Monoclinic P2SSe2 from first principles

P2SSe2 was derived from As2SSe2 (C2/m; itself a constructed crystal) by replacing As by P.

Method
The geometry is from r2SCAN+D3(BJ) (our DFT code, 500 eV cutoff) under symmetry constraints. Single-point runs followed with G0W0@r2SCAN (VASP).

Computing times, on virtual CPUs of a shared AMD EPYC server
Method | k-points | One run
r2SCAN+D3(BJ) (our DFT code) | 9×9×4 | 1.7 min on 1 CPU
r2SCAN+D3(BJ) (GPAW) | 9×9×4 | not given
r2SCAN+D3(BJ) (our DFT code, second run) | 9×9×4 | 58 s on 1 CPU
SOGGA11-X (VASP) | 5×5×2 | not given
HSE06+D3(BJ) (our DFT code) | 4×4×2 | 70 s on 1 CPU
G0W0@r2SCAN (VASP) | 4×4×2 | not given
One run is the wall time to compute the 10-atom cell from scratch, at fixed geometry with those k-points, plus any analysis of its bands, orbitals and charges, which differs between methods. Semilocal runs correct the energies, forces and stresses of HSE06+D3(BJ) (our DFT code) for a coarse k-mesh, and a single run's time leaves them out.

The G0W0@r2SCAN k-mesh misses a band edge, which was reached by a step of 0.50 eV along the r2SCAN+D3(BJ) bands. The formation energy's elemental references include orthorhombic P and the S8 molecule.

Structure
{"space_group": "C2/m (No. 12)", "abc_angstrom": [13.591, 3.502, 9.275], "angles": [90, 93.27, 90], "sites": [["S", "4i", 0.8505, 0, 0.0432], ["P", "4i", 0.0989, 0, 0.4065], ["P", "4i", 0.7085, 0, 0.1292], ["Se", "4i", 0.2559, 0, 0.3219], ["Se", "4i", 0.5211, 0, 0.2737]]}

Properties
Property | Method and value
Band gap (eV) | r2SCAN+D3(BJ) gives 0.35, G0W0@r2SCAN gives 0.74
Formation energy (eV/atom) | r2SCAN+D3(BJ) gives −0.029
Volume per atom (Å³) | r2SCAN+D3(BJ) gives 22.04
Harmonic-mean hole mass (m_e) | r2SCAN+D3(BJ) gives 0.29

In r2SCAN+D3(BJ) the gap is indirect; the valence edge is mainly Se p; the conduction edge is mainly P p and Se p. SOGGA11-X typically makes a semiconductor's gap 1.6 eV too wide. The hybrid SOGGA11-X in the program VASP disagrees on the band gap, giving 2.27 eV. The machine-learned potential PET-OMAD-S+D3(BJ) disagrees on the volume per atom, giving 18.59 Å³. VdW-DF2 in the program VASP has no result, as its relaxation didn't settle in 14 steps.

Stability
At 0 K, r2SCAN+D3(BJ) finds it unstable, with imaginary vibration at the zone centre (down to 80i cm⁻¹), though local-orbital LDA in the program SIESTA finds no imaginary vibration at the zone centre.